Crystal record: Pb2SbF (P4/mmm)

Pb2SbF was derived from Ba2SbF (P4/mmm; itself a randomly generated crystal) by replacing Ba by Pb.

The geometry is from PBEsol (Quantum ESPRESSO, 45 Ry cutoff) under symmetry constraints. Values from the machine-learned potential SevenNet-0 and PBE (GPAW) follow a separate relaxation.

Computing times, on virtual CPUs of a shared server
Method | k-points | One run
PBEsol (Quantum ESPRESSO) | 7×7×8 | 3.2 min on 1 CPU
PBE (GPAW) | 7×7×8 | not given
r2SCAN (VASP) | 7×7×8 | not given
HSE06 (VASP) | 4×4×4 | not given
SevenNet-0 | n/a | under 1 s on 1 CPU
One run is the wall time to compute the 4-atom cell from scratch, at fixed geometry with those k-points, plus any analysis of its bands, orbitals and charges, which differs between methods.

The density of states is a broadened average over interpolated bands, and can be 20% or more from the value at the Fermi level itself. The Fermi velocity is from interpolated bands, which at times puts it 10 to 20% too low.

Formation energy (eV/atom): PBEsol gives −0.740, SevenNet-0 gives −0.773
Volume per atom (Å³): PBEsol gives 26.85, SevenNet-0 gives 28.37, PBE gives 28.45
Bulk modulus (GPa): PBEsol gives 49, SevenNet-0 gives 46
Density of states at E_F (states/eV per atom): PBEsol gives 0.30, PBE gives 0.30
Shear modulus (GPa): PBEsol gives 22, SevenNet-0 gives 12
Debye temperature from elasticity (K): PBEsol gives 177, SevenNet-0 gives 136
Mean Fermi velocity (10⁵ m/s): PBEsol gives 5.5, PBE gives 5.2

It has no band gap in PBEsol, and the states at the Fermi level are mainly Pb p and Sb p.

At 0 K, SevenNet-0 finds it unstable, with imaginary vibration at the zone centre (down to 26i cm⁻¹).

Tetragonal, P4/mmm (No. 123), with a = 5.042 Å, c = 4.225 Å
F 1a (0, 0, 0)
Sb 1d (1/2, 1/2, 1/2)
Pb 2f (0, 1/2, 0)